Relaxed structures: amorphous Nb50La29Hf21 oxide

A learned potential made each cell by melting and quenching, and DFT then relaxed it at 0 K.

A cell of the glass, with its volume free (Hf7La10Nb16O69), relaxed in r2SCAN+rVV10:
102
Lattice="11.2543 0 0 0 11.2543 0 0 0 11.2543" pbc="T T T"
O 0.687 2.874 0.004
O 5.584 6.735 0.08
O 1.259 8.6 0.083
Nb 9.691 10.376 0.106
O 5.501 0.374 0.211
O 10.926 5.236 0.39
Nb 1.556 1.233 0.517
O 8.052 5.166 0.516
O 3.368 2.286 0.596
O 2.567 5.103 0.616
O 6.185 9.236 0.693
La 9.518 3.223 0.788
O 5.65 4.106 0.816
O 2.901 10.974 0.842
O 0.094 0.05 0.873
O 3.74 8.625 1.098
Hf 3.898 3.959 1.672
La 9.527 6.899 1.675
Nb 5.273 7.391 1.703
Hf 4.747 10.511 1.74
O 9.15 9.648 1.773
O 7.545 2.637 2.128
Hf 6.985 4.766 2.247
La 1.445 9.629 2.342
O 7.058 6.914 2.435
O 4.481 5.896 2.573
O 6.264 0.259 2.743
O 1.57 1.232 2.674
O 0.363 7.57 2.718
O 8.947 4.793 2.824
O 10.227 2.378 2.917
O 5.279 8.929 3.162
O 5.594 3.642 3.314
O 3.106 3.303 3.387
O 3.587 10.872 3.439
Nb 6.689 1.942 3.659
La 7.6 9.775 3.675
O 10.823 10.698 3.725
Nb 0.015 1.172 3.961
Hf 3.077 1.47 4.177
O 2.453 8.47 4.175
Hf 9.742 3.887 4.447
Nb 0.811 6.918 4.449
O 10.627 5.791 4.475
O 7.75 3.196 4.741
O 5.01 1.609 4.761
O 0.456 3.387 4.761
O 7.643 0.612 4.928
O 2.229 5.863 4.944
Nb 4.081 9.181 4.911
La 4.358 4.902 4.995
O 1.517 1.012 5.3
O 8.767 8.213 5.252
O 10.01 1.695 5.405
O 6.68 5.561 5.415
O 5.964 9.613 5.541
O 4.354 7.564 5.919
O 0.421 8.061 5.951
O 3.491 10.43 6.179
O 2.97 3.261 6.277
O 9.284 4.233 6.41
Nb 1.069 3.575 6.534
Nb 9.992 8.894 6.495
Nb 9.022 0.646 6.616
Nb 7.391 4.229 6.567
O 10.751 10.645 6.606
La 5.629 0.482 6.737
La 6.674 7.635 6.765
O 5.657 3.328 6.892
O 8.301 10.164 6.874
O 0.812 5.249 7.165
O 7.687 1.814 7.377
La 2.438 6.874 7.629
La 1.574 0.124 7.714
O 0.584 2.255 7.672
O 4.239 5.332 7.654
O 7.339 5.535 7.927
O 3.77 1.418 8.09
Nb 3.926 3.517 8.107
O 9.899 8.014 8.09
O 9.622 0.886 8.485
O 1.732 8.988 8.758
O 6.253 8.626 8.895
O 6.24 0.497 9.116
O 2.36 3.976 9.132
Nb 8.085 1.251 9.476
O 4.948 3.07 9.646
O 0.942 6.373 9.6
O 3.569 7.367 9.744
Hf 11.175 8.208 9.736
O 4.186 10.239 9.759
O 10.831 10.19 9.85
O 8.012 3.012 9.935
O 2.083 0.832 10.01
La 6.502 4.984 10.081
O 8.076 10.391 10.141
Hf 4.198 1.186 10.183
Nb 6.228 9.925 10.174
Nb 2.931 8.869 10.427
Nb 1.224 4.814 10.676
O 9.694 8.226 11.022
O 9.079 1.011 11.196

A cell of the glass, with its volume free (Hf7La9Nb17O70), relaxed in r2SCAN+rVV10:
103
Lattice="11.1892 0 0 0 11.1892 0 0 0 11.1892" pbc="T T T"
O 5.25 3.757 0.182
O 8.56 5.567 0.299
La 4.871 10.075 0.265
O 10.826 7.36 0.428
Hf 3.603 2.344 0.608
La 3.351 6.079 0.65
O 0.421 10.141 0.745
O 7.68 3.137 0.871
Nb 10.409 5.631 0.934
O 1.103 5.006 0.989
O 3.046 0.262 1.055
O 1.561 2.219 1.06
O 10.305 3.535 1.136
O 6.084 5.904 1.055
O 5.403 1.493 1.409
O 4.807 7.992 1.376
O 8.616 0.553 1.628
O 6.642 9.635 1.633
Nb 1.245 0.273 1.667
O 3.425 3.78 2.053
Nb 6.541 7.672 2.172
O 8.521 8.308 2.215
Hf 9.147 2.405 2.322
O 2.228 7.487 2.362
La 11.121 8.435 2.588
Nb 8.194 10.24 2.624
O 11.002 1.421 2.658
O 10.24 6.056 2.765
La 5.553 4.119 2.882
O 7.433 5.884 3.188
O 7.247 2.537 3.308
La 1.253 3.545 3.338
O 1.241 10.596 3.328
O 4.224 6.001 3.686
O 9.814 10.082 3.669
O 9.699 3.797 3.807
O 2.855 1.646 3.881
O 6.168 8.062 3.874
Nb 2.876 7.172 4.082
O 7.169 10.79 4.07
Nb 8.866 5.523 4.267
O 1.429 5.699 4.407
Hf 10.956 0.405 4.53
O 9.031 1.363 4.574
O 0.97 8.168 4.704
Nb 6.905 1.446 4.799
O 3.511 8.865 4.817
O 5.321 2.9 5.037
O 5.287 0.471 5.138
O 0.179 2.285 5.18
O 9.568 7.014 5.258
Nb 3.719 1.717 5.454
O 7.95 4.473 5.545
La 5.697 9.366 5.768
Hf 9.592 2.915 5.919
Nb 0.515 6.535 5.945
O 2.584 3.098 6.101
O 10.671 4.82 6.113
O 0.682 10.854 6.125
O 2.464 7.049 6.23
Hf 1.944 9.351 6.203
O 8.288 9.812 6.314
O 7.511 1.924 6.528
O 3.352 11.087 6.583
O 11.055 8.247 6.895
Nb 9.022 8.257 6.998
O 7.193 7.514 7.158
O 10.028 1.395 7.34
La 6.401 3.901 7.427
O 4.645 7.952 7.537
O 4.521 2.321 7.636
O 9.045 3.767 7.835
O 1.009 5.976 7.766
O 5.878 10.915 7.813
O 3.775 5.126 7.899
Hf 2.788 3.402 8.103
O 2.117 8.673 8.103
Nb 10.43 4.921 8.249
O 9.584 6.547 8.205
La 8.191 0.035 8.315
Nb 3.005 6.926 8.335
Nb 4.196 0.347 8.394
Nb 0.355 1.083 8.477
O 2.277 1.318 8.522
O 0.722 3.388 8.478
O 9.104 9.064 8.667
Nb 6.038 7.466 8.804
O 0.068 10.57 8.905
O 6.758 5.657 9.244
O 3.703 10.163 9.444
La 0.147 8.335 9.495
O 6.95 3.081 9.591
O 4.452 6.892 9.775
O 6.492 8.785 9.89
O 2.023 6.827 9.962
O 10.693 4.944 10.132
O 4.7 1.337 10.152
O 10.969 1.659 10.172
O 2.709 3.514 10.279
O 7.198 0.293 10.455
Hf 0.691 3.371 10.767
Nb 6.955 4.755 10.95
Nb 6.497 1.848 11.07

A cell of the glass, with its volume free (Hf7La10Nb16O69), relaxed in r2SCAN+rVV10:
102
Lattice="11.3081 0 0 0 11.3081 0 0 0 11.3081" pbc="T T T"
O 1.172 7.121 0.143
O 3.847 8.818 0.089
Nb 1.431 0.421 0.214
O 8.428 1.912 0.406
O 7.362 10.4 0.361
O 2.67 3.6 0.452
O 3.31 0.36 0.643
O 1.298 9.933 0.761
O 5.422 4.146 0.942
O 8.916 7.906 1.016
O 10.068 10.489 1.028
O 8.24 4.694 1.08
Hf 10.96 8.5 1.093
Hf 1.157 5.065 1.19
O 6.306 7.235 1.24
O 3.139 6.072 1.335
O 10.76 3.938 1.435
Nb 7.293 8.85 1.506
O 1.124 1.363 1.723
Hf 3.575 10.002 1.815
O 5.89 1.7 1.985
Nb 7.263 2.919 2.012
O 11.064 6.465 1.991
O 5.474 9.583 2.208
La 3.485 2.213 2.367
Nb 9.411 5.552 2.38
La 5.146 5.863 2.823
O 1.569 3.928 2.884
O 8.318 1.86 3.067
O 10.887 8.89 3.077
O 2.362 9.068 3.112
O 7.888 9.567 3.099
O 3.757 0.065 3.305
O 6.715 4.171 3.331
La 10.83 2.265 3.439
O 8.436 6.746 3.434
O 9.529 4.353 3.724
La 6.387 0.063 3.751
O 3.966 4.107 3.858
O 0.108 0.007 4.078
Nb 0.922 9.706 4.192
O 2.388 1.955 4.534
O 5.03 1.9 4.719
Nb 2.104 4.07 4.727
O 1.768 5.876 4.903
La 9.05 8.823 4.974
Nb 3.523 0.48 5.31
O 0.421 3.517 5.371
La 7.985 5.393 5.421
O 5.432 5.506 5.398
O 8.195 11.151 5.45
Nb 5.132 3.619 5.546
O 4.998 10.701 5.537
O 0.112 8.624 5.584
O 2.201 10.442 5.697
O 9.62 2.305 5.8
O 7.335 7.641 5.909
O 6.967 3.305 5.954
O 10.295 5.778 5.979
O 3.277 3.866 6.375
Hf 0.684 6.824 6.368
Nb 8.947 0.91 6.727
O 2.592 7.541 6.748
Hf 10.71 3.943 7.054
O 3.625 1.159 7.171
O 10.502 11.269 7.258
O 8.741 9.101 7.425
O 8.695 4.34 7.531
O 1.255 2.612 7.72
O 5.255 3.579 7.663
La 4.157 6.065 7.67
Nb 6.946 8.068 7.802
La 2.862 9.439 7.841
O 5.114 8.495 7.864
O 7.556 1.492 7.959
O 0.568 5.383 7.969
Nb 7.156 3.328 8.055
O 6.643 6.207 8.087
O 0.051 7.808 8.069
Nb 3.095 2.552 8.384
O 10.119 2.467 8.457
Hf 10.314 9.462 8.627
Hf 0.297 1.096 8.703
O 0.86 10.417 8.941
O 3.097 4.349 9.064
O 2.466 7.314 9.315
O 9.252 10.981 9.549
O 7.481 8.235 9.595
O 2.161 1.319 9.663
Nb 0.133 6.564 9.666
O 7.272 3.855 9.818
O 4.492 2.43 9.937
O 9.724 5.929 9.869
O 4.65 6 10.312
O 10.633 8.384 10.333
O 0.657 4.856 10.54
La 9.841 3.553 10.643
La 7.275 6.199 10.557
O 11.079 1.25 10.684
Nb 4.197 4.016 10.813
Nb 3.215 7.177 11.02
Nb 8.913 0.111 11.297

A cell of the glass, with its volume free (Hf7La9Nb17O70), relaxed in r2SCAN+rVV10:
103
Lattice="11.3291 0 0 0 11.3291 0 0 0 11.3291" pbc="T T T"
O 3.15 7.028 0.048
O 2.688 1.49 0.111
O 6.949 4.96 0.17
O 10.591 7.425 0.236
O 1.279 5.545 0.428
O 9.064 9.55 0.385
O 7.05 0.263 0.69
O 0.123 2.062 0.756
Nb 3.906 2.773 0.801
Nb 1.297 7.285 1.029
O 4.835 9.605 1.073
O 6.133 7.298 1.36
La 9.483 0.667 1.463
O 4.647 4.439 1.628
Nb 5.606 11.186 1.747
La 0.042 4.088 1.902
O 9.197 3.08 2.018
O 4.515 1.451 2.091
O 2.443 3.405 2.078
La 8.958 7.834 2.138
Hf 6.402 5.43 2.154
O 2.626 6.916 2.591
O 0.094 7.202 2.612
O 0.241 0.199 2.714
O 8.314 5.47 2.755
O 9.501 9.891 3.115
Hf 3.377 4.964 3.232
O 6.296 10.561 3.247
La 4.831 8.422 3.307
O 6.576 3.608 3.497
La 2.371 1.328 3.605
O 5.075 6.061 3.557
Nb 8.453 3.461 3.684
O 3.314 10.411 3.657
O 0.094 2.639 3.83
O 8.651 1.513 3.928
O 1.161 5.021 3.928
O 7.412 7.975 4.027
Nb 10.941 10.541 4.13
Hf 1.356 7.043 4.334
O 4.032 3.377 4.379
O 0.742 9.05 4.389
O 9.677 4.491 4.89
O 3.084 7.999 4.995
O 1.141 0.144 5.155
O 3.146 5.624 5.338
Nb 0.021 3.602 5.405
Nb 5.649 3.102 5.476
Hf 2.508 9.874 5.451
O 6.087 1.074 5.673
O 1.875 2.706 5.706
O 7.679 3.03 5.747
O 5.498 9.066 5.66
O 9.895 11.041 5.707
Nb 7.553 8.528 5.774
Hf 8.19 0.924 5.862
O 3.586 0.25 6.072
O 5.741 4.799 6.143
O 0.68 7.152 6.217
O 9.378 8.52 6.162
Nb 2.998 4.132 6.468
O 7.404 10.405 6.454
O 10.565 2.433 6.622
Nb 5.247 10.804 6.635
O 4.313 2.737 6.84
O 1.021 4.677 6.845
La 4.469 7.103 6.915
O 6.951 7.174 6.908
La 8.102 4.984 7.198
O 1.2 9.886 7.155
O 3.654 9.386 7.306
La 1.457 1.031 7.371
Hf 10.495 9.716 7.424
O 8.246 1.238 7.86
O 9.967 6.257 7.901
Nb 0.398 6.443 7.922
O 3.44 4.976 8.068
O 10.707 0.215 8.153
O 5.56 11.122 8.362
O 2.525 7.207 8.58
O 6.56 4.109 8.732
Nb 9.759 1.992 8.779
O 9.331 3.736 8.759
O 0.205 8.362 8.834
Hf 2.303 9.258 8.928
O 9.352 9.477 9.11
O 0.48 2.199 9.341
O 1.013 5.311 9.371
O 1.98 11.191 9.449
La 7.497 10.873 9.707
O 4.989 6.291 9.894
O 4.04 9.063 9.937
Nb 2.738 5.752 9.982
O 6.689 8.651 10.198
Nb 5.73 4.412 10.268
O 9.169 1.268 10.388
O 3.571 4.124 10.558
Nb 10.546 9.09 10.646
Nb 0.971 1.05 10.739
Nb 5.194 8.045 10.955
O 5.481 2.618 11.066
O 1.298 8.774 11.127
O 11.192 10.876 11.179

A cell of the glass, with its volume free (Hf7La10Nb16O69), relaxed in r2SCAN+rVV10:
102
Lattice="11.2586 0 0 0 11.2586 0 0 0 11.2586" pbc="T T T"
O 1.809 1.258 0.209
O 6.063 5.643 0.415
O 9.312 0.673 0.58
La 9.602 4.888 0.647
La 6.893 1.428 0.783
Nb 1.845 5.651 0.794
O 7.332 8.158 1.089
O 11.236 10.536 1.064
Nb 3.082 2.361 1.222
O 3.086 9.21 1.168
O 10.195 7.77 1.279
O 4.657 1.675 1.647
O 3.091 4.238 1.704
O 0.492 4.526 1.807
O 10.975 1.941 1.97
O 8.057 3.365 2.071
La 5.24 8.991 2.139
O 2.218 6.663 2.27
La 1.004 8.757 2.396
O 8.39 5.966 2.537
O 8.964 9.907 2.489
O 6.314 11.036 2.486
Nb 10.261 0.269 2.578
Nb 8.911 7.816 2.644
O 2.129 2.06 2.959
Nb 0.545 3.275 3.436
O 8.795 0.881 3.691
Nb 8.132 4.289 3.66
O 4.897 7.242 3.708
O 0.234 10.726 3.68
La 3.643 5.293 3.778
O 7.307 8.474 3.802
O 10.031 4.211 3.987
O 6.209 4.908 4.034
O 10.106 7.864 4
Hf 7.497 10.542 3.954
O 1.694 4.173 4.536
O 1.181 6.97 4.637
O 2.349 9.415 4.617
O 0.052 1.947 4.701
Hf 6.48 6.958 4.95
O 5.539 10.321 4.983
La 2.037 0.582 5.051
O 7.601 3.03 5.081
O 8.207 5.902 5.226
O 4.398 3.344 5.335
La 10.398 6.282 5.846
Nb 2.116 7.994 5.791
Nb 5.997 3.902 5.884
O 8.157 10.723 5.864
La 9.503 1.37 6.062
O 4.032 8.075 6.244
O 5.541 5.722 6.384
O 2.737 5.962 6.478
O 6.584 8.24 6.508
Nb 4.886 9.842 6.645
O 0.357 11.181 6.713
O 2.517 2.244 6.799
O 0.365 4.275 6.801
O 3.436 10.919 6.948
O 9.775 8.614 6.976
Nb 2.215 4.038 7.147
O 0.987 8.346 7.274
Hf 7.975 9.369 7.397
O 6.462 3.125 7.549
O 9.403 2.927 7.769
Hf 4.29 6.692 7.843
O 6.262 10.644 7.812
Nb 10.915 9.95 7.936
O 10.631 6.052 8.253
O 9.286 10.756 8.282
O 3.855 4.655 8.358
O 4.66 8.781 8.556
Hf 10.779 4.076 8.781
O 1.523 3.516 8.852
Nb 7.73 2.983 9.029
O 2.632 7.206 9.007
La 2.669 1.117 9.088
O 5.73 6.248 9.223
Hf 0.631 7.156 9.334
O 7.449 8.758 9.322
O 0.206 0.31 9.486
O 10.909 8.859 9.581
O 7.946 1.363 9.679
Nb 5.799 10.072 9.697
O 8.902 4.299 9.779
O 2.415 9.955 9.772
O 4.723 0.276 9.922
Hf 4.779 4.599 10.244
O 6.374 3.336 10.374
O 10.804 2.859 10.572
O 0.389 5.482 10.559
O 8.587 6.669 10.607
Nb 3.108 8.558 10.6
O 3.601 2.979 10.671
Nb 6.832 7.045 10.772
O 5.115 8.535 10.956
Nb 11.124 1.13 11.13
O 3.424 5.877 11.062
La 9.12 9.548 11.097
O 6.914 10.547 11.119
O 1.454 7.61 11.249

A cell of the glass, with its volume free (Hf7La9Nb17O70), relaxed in r2SCAN+rVV10:
103
Lattice="11.3417 0 0 0 11.3417 0 0 0 11.3417" pbc="T T T"
O 10.421 0.597 0.095
O 4.649 8.677 0.323
Nb 6.628 1.358 0.405
O 1.382 5.596 0.457
O 4.202 4.874 0.586
O 1.861 10.159 0.59
O 6.797 10.398 0.677
O 10.073 5.628 0.898
Hf 6.257 4.609 0.991
La 3.084 7.129 1.327
Hf 0.152 4.246 1.443
O 2.06 3.265 1.536
Nb 8.593 6.683 1.542
O 5.341 2.724 1.708
Hf 9.792 0.831 2.033
O 7.674 1.166 2.022
O 9.165 10.217 1.972
O 7.827 5.08 2.232
O 7.188 7.974 2.237
O 0.94 8.145 2.164
O 10.277 2.805 2.266
Nb 3.652 3.809 2.269
Nb 7.425 9.776 2.405
Nb 1.514 9.851 2.451
O 0.283 0.058 2.552
O 5.36 5.199 2.816
O 2.841 5.392 3.004
O 9.676 7.377 2.968
O 3.272 9.593 2.999
O 0.011 5.103 3.31
O 5.975 10.475 3.43
O 2.029 1.557 3.824
O 4.02 3.106 4.005
O 9.72 0.902 4.142
La 5.874 1.501 4.137
Nb 11.004 6.774 4.174
O 4.397 7.497 4.334
La 9.627 3.6 4.53
Nb 6.218 5.228 4.507
O 8.359 9.773 4.537
O 1.113 10.028 4.544
Hf 0.417 0.566 4.569
O 7.146 3.638 4.638
O 1.521 7.244 4.552
Hf 4.543 9.58 4.709
O 7.374 6.536 4.824
Hf 3.17 6.083 4.936
Nb 2.479 2.6 5.312
O 4.538 0.2 5.373
O 0.252 2.572 5.371
O 9.971 5.819 5.38
O 2.136 4.383 5.572
O 10.814 8.226 5.639
O 7.48 1.021 5.832
Nb 8.755 11.094 5.772
O 4.871 5.154 5.896
Hf 1.437 8.663 6.121
O 6.042 8.968 6.076
La 8.656 7.788 6.318
O 3.198 9.6 6.253
O 10.656 0.157 6.381
O 1.738 1.098 6.445
O 4.086 2.56 6.492
O 2.577 6.967 6.704
O 9.75 3.071 7.032
Nb 11.183 1.892 7.296
O 8.474 10.064 7.352
La 3.642 0.366 7.688
Nb 4.792 3.903 7.733
O 6.581 3.805 7.933
Nb 5.877 8.78 7.91
O 6.934 7.062 7.996
O 1.405 8.602 8.203
O 5.6 10.554 8.519
O 0.983 2.652 8.573
Nb 2.637 6.943 8.606
O 4.361 8.022 8.559
O 3.901 5.361 8.67
O 10.108 1.221 8.838
O 9.329 7.873 8.814
O 4.201 2.716 9.023
O 1.315 5.686 8.97
La 8.452 3.032 9.118
O 1.034 11.251 9.084
O 8.872 5.354 9.524
Nb 7.906 6.92 9.677
O 6.829 8.882 9.798
La 9.121 10.208 9.836
O 3.482 10.286 9.801
Nb 1.6 9.748 10.057
O 7.704 0.907 10.296
Nb 0.314 1.53 10.304
La 2.483 3.902 10.286
La 11.122 6.825 10.416
O 2.26 7.77 10.38
O 11.159 9.19 10.481
Nb 5.266 9.994 10.64
O 2.003 1.608 10.873
O 11.202 3.305 10.908
O 7.042 3.203 11.138
O 5.023 0.547 11.228
O 6.949 6.186 11.313
O 8.889 7.77 11.296
